Relaxed surfaces of Sr4Ta2O9 (P-3c1)

Miller indices refer to the conventional cell with roughly a = 5.9 Å, c = 15.4 Å. A slab's termination, or an adsorbate's site, needn't be the most stable one. Unless it was free, the lattice is the bulk crystal's, which may come from another functional.

A (0001) slab with H added as an adsorbate (1 H, 18 O, 8 Sr and 4 Ta atoms, net moment 0.6 μB), relaxed in RPBE with the first 24 atoms held:
31
Lattice="5.9922 0 0 -2.9961 5.1894 0 0 0 30.0451" pbc="T T F"
Sr 0 3.46 6.658
O 1.696 0.017 7.471
O 5.129 1.461 7.471
O 2.163 3.712 7.471
Ta 0 0 8.414
Sr 2.996 1.73 8.805
O 4.485 0.097 9.914
O 0.837 1.257 9.914
O 3.666 3.836 9.914
Sr 0 3.46 10.691
Ta 0 0 11.482
O -0.633 1.607 12.346
O 1.92 3.838 12.346
O -1.288 4.934 12.346
Sr 2.996 1.73 13.228
Sr 0 3.46 14.317
O 4.284 0.256 15.199
O 1.076 1.352 15.199
O 3.629 3.582 15.199
Ta 0 0 16.063
Sr 2.996 1.73 16.854
O -0.67 1.354 17.632
O 2.159 3.932 17.632
O -1.489 5.093 17.632
Sr 0.028 3.506 18.81
Ta -0.067 0.125 19.066
O 4.263 0.118 20.004
O 0.915 1.432 20.032
O 3.792 3.688 20.209
H -1.93 4.065 21.086
Sr 2.913 1.54 21.371

A (0001) slab (18 O, 8 Sr and 4 Ta atoms), relaxed in RPBE with the first 24 atoms held:
30
Lattice="5.9922 0 0 -2.9961 5.1894 0 0 0 30.0451" pbc="T T F"
Sr 0 3.46 6.658
O 1.696 0.017 7.471
O 5.129 1.461 7.471
O 2.163 3.712 7.471
Ta 0 0 8.414
Sr 2.996 1.73 8.805
O 4.485 0.097 9.914
O 0.837 1.257 9.914
O 3.666 3.836 9.914
Sr 0 3.46 10.691
Ta 0 0 11.482
O -0.633 1.607 12.346
O 1.92 3.838 12.346
O -1.288 4.934 12.346
Sr 2.996 1.73 13.228
Sr 0 3.46 14.317
O 4.284 0.256 15.199
O 1.076 1.352 15.199
O 3.629 3.582 15.199
Ta 0 0 16.063
Sr 2.996 1.73 16.854
O -0.67 1.354 17.632
O 2.159 3.932 17.632
O -1.489 5.093 17.632
Sr 0 3.46 18.744
Ta 0 0 19.13
O 0.834 1.476 20.073
O -2.134 3.73 20.073
O 1.302 5.174 20.073
Sr 2.996 1.73 20.886

A (0001) slab (18 O, 8 Sr and 4 Ta atoms), relaxed in r2SCAN:
30
Lattice="5.8956 0 0 -2.9478 5.1057 0 0 0 29.7543" pbc="T T F"
Sr 0 3.404 7.893
O 4.219 0.01 8.739
O 0.847 1.447 8.739
O 3.778 3.649 8.739
Ta 0 0 9.677
Sr 2.948 1.702 10.03
O 1.479 0.132 11.149
O 5.042 1.215 11.149
O 2.322 3.759 11.149
Sr 0 3.404 11.855
Ta 0 0 12.702
O 0.576 1.613 13.534
O -1.839 3.8 13.534
O 1.263 4.798 13.534
Sr 2.948 1.702 14.354
Sr 0 3.404 15.401
O 1.685 0.308 16.221
O 4.786 1.305 16.221
O 2.372 3.492 16.221
Ta 0 0 17.052
Sr 2.948 1.702 17.9
O 0.625 1.347 18.605
O -2.094 3.891 18.605
O 1.468 4.974 18.605
Sr 0 3.404 19.725
Ta 0 0 20.078
O -0.83 1.457 21.015
O 2.101 3.658 21.015
O -1.271 5.096 21.015
Sr 2.948 1.702 21.861

A (0001) slab (36 O, 16 Sr and 8 Ta atoms), relaxed in r2SCAN with the first 32 atoms held:
60
Lattice="5.8956 0 0 -2.9478 5.1057 0 0 0 44.9776" pbc="T T F"
Sr 2.948 1.702 14.443
Sr 0 3.404 15.312
O 1.7 0.21 16.292
O 4.864 1.367 16.292
O 2.28 3.528 16.292
Ta 0 0 17.151
Sr 2.948 1.702 17.904
O 4.435 0 18.683
O 0.73 1.265 18.683
O -2.217 3.841 18.683
Sr 0 3.404 19.462
Ta 0 0 20.215
O -0.668 1.577 21.073
O 1.916 3.738 21.073
O -1.248 4.896 21.073
Sr 2.948 1.702 22.054
Sr 0 3.404 22.923
O 4.195 0.21 23.904
O 1.032 1.367 23.904
O 3.616 3.528 23.904
Ta 0 0 24.763
Sr 2.948 1.702 25.515
O 1.461 0 26.295
O -0.73 1.265 26.295
O 2.217 3.841 26.295
Sr 0 3.404 27.074
Ta 0 0 27.826
O 0.668 1.577 28.685
O -1.916 3.738 28.685
O 1.248 4.896 28.685
Sr 2.948 1.702 29.666
Sr 0 3.404 30.535
Sr 0 3.404 7.887
O 4.216 0.022 8.72
O 0.859 1.443 8.72
O 3.768 3.64 8.72
Ta 0 0 9.65
Sr 2.948 1.702 10.038
O 1.478 0.11 11.127
O 5.061 1.226 11.127
O 2.304 3.771 11.127
Sr 0 3.404 11.839
Ta 0 0 12.678
O 0.616 1.601 13.512
O -1.869 3.772 13.512
O 1.253 4.839 13.512
O 1.694 0.267 31.465
O 4.817 1.334 31.465
O 2.332 3.505 31.465
Ta 0 0 32.299
Sr 2.948 1.702 33.138
O 0.644 1.335 33.85
O -2.114 3.88 33.85
O 1.469 4.996 33.85
Sr 0 3.404 34.939
Ta 0 0 35.328
O -0.82 1.465 36.257
O 2.089 3.663 36.257
O -1.269 5.084 36.257
Sr 2.948 1.702 37.09

A (0001) slab with H added as an adsorbate (1 H, 18 O, 8 Sr and 4 Ta atoms), relaxed in r2SCAN with the first 10 atoms held:
31
Lattice="5.9045 0 0 -2.9523 5.1135 0 0 0 29.6994" pbc="T T F"
Sr -0.003 3.411 6.626
O 4.223 0.014 7.464
O 0.846 1.45 7.464
O 3.778 3.656 7.463
Ta 5.901 0.002 8.399
Sr 2.949 1.706 8.756
O 1.477 0.131 9.872
O 5.049 1.22 9.872
O 2.32 3.769 9.871
Sr -0.003 3.411 10.58
Ta 5.902 0.002 11.41
O 0.561 1.618 12.26
O -1.837 3.82 12.261
O 1.27 4.793 12.265
Sr 2.947 1.711 13.024
Sr 0.007 3.414 14.116
O 1.706 0.345 14.889
O 4.771 1.274 14.885
O 2.417 3.465 14.939
Ta 0.011 0.014 15.663
Sr 2.994 1.638 16.686
O -1.822 3.836 17.209
O 0.602 1.294 17.254
O 1.588 4.841 17.298
Sr 0.194 3.287 18.579
Ta -2.698 4.855 18.606
O 2.483 3.339 19.488
O 1.855 0.074 19.56
O 5.148 1.194 19.843
H -0.276 1.165 20.697
Sr 2.952 1.598 20.999

A (0001) slab (18 O, 8 Sr and 4 Ta atoms), relaxed in r2SCAN with the first 10 atoms held:
30
Lattice="5.9045 0 0 -2.9523 5.1135 0 0 0 29.6994" pbc="T T F"
Sr -0.003 3.411 6.626
O 4.223 0.014 7.464
O 0.846 1.45 7.464
O 3.778 3.656 7.463
Ta 5.901 0.002 8.399
Sr 2.949 1.706 8.756
O 1.477 0.131 9.872
O 5.049 1.22 9.872
O 2.32 3.769 9.871
Sr -0.003 3.411 10.58
Ta 5.902 0.001 11.425
O 0.573 1.614 12.26
O -1.847 3.805 12.25
O 1.264 4.807 12.257
Sr 2.95 1.704 13.074
Sr 0.004 3.403 14.12
O 1.69 0.296 14.937
O 4.801 1.298 14.942
O 2.382 3.49 14.934
Ta 2.957 5.104 15.77
Sr 2.958 1.693 16.615
O 0.638 1.336 17.326
O -2.096 3.883 17.324
O 1.476 4.973 17.321
Sr 0.006 3.399 18.438
Ta 2.958 5.102 18.797
O -0.828 1.448 19.731
O 2.107 3.656 19.731
O -1.271 5.089 19.733
Sr 2.955 1.694 20.568

A (0001) slab with F added as an adsorbate (1 F, 18 O, 8 Sr and 4 Ta atoms, net moment 1 μB), relaxed in r2SCAN with the first 21 atoms held:
31
Lattice="5.9045 0 0 -2.9523 5.1135 0 0 0 29.6994" pbc="T T F"
Sr 0 3.409 6.634
O 4.227 0.018 7.461
O 0.855 1.444 7.461
O 3.775 3.651 7.461
Ta 0 0 8.396
Sr 2.952 1.704 8.76
O 1.481 0.124 9.87
O 5.056 1.221 9.87
O 2.319 3.768 9.87
Sr 0 3.409 10.585
Ta 0 0 11.422
O 0.581 1.612 12.255
O -1.847 3.804 12.255
O 1.266 4.81 12.255
Sr 2.952 1.704 13.077
Sr 0 3.409 14.123
O 1.687 0.303 14.944
O 4.799 1.309 14.944
O 2.371 3.501 14.944
Ta 0 0 15.777
Sr 2.952 1.704 16.615
O -1.708 3.908 17.153
O 0.644 1.359 17.34
O 1.631 4.853 17.295
Ta 0.231 0.029 18.747
Sr 0.257 3.368 18.884
O 2.902 3.229 18.992
O 1.885 0.151 19.64
O 5.068 1.055 19.842
Sr 3.008 1.768 20.862
F 1.112 3.119 21.188
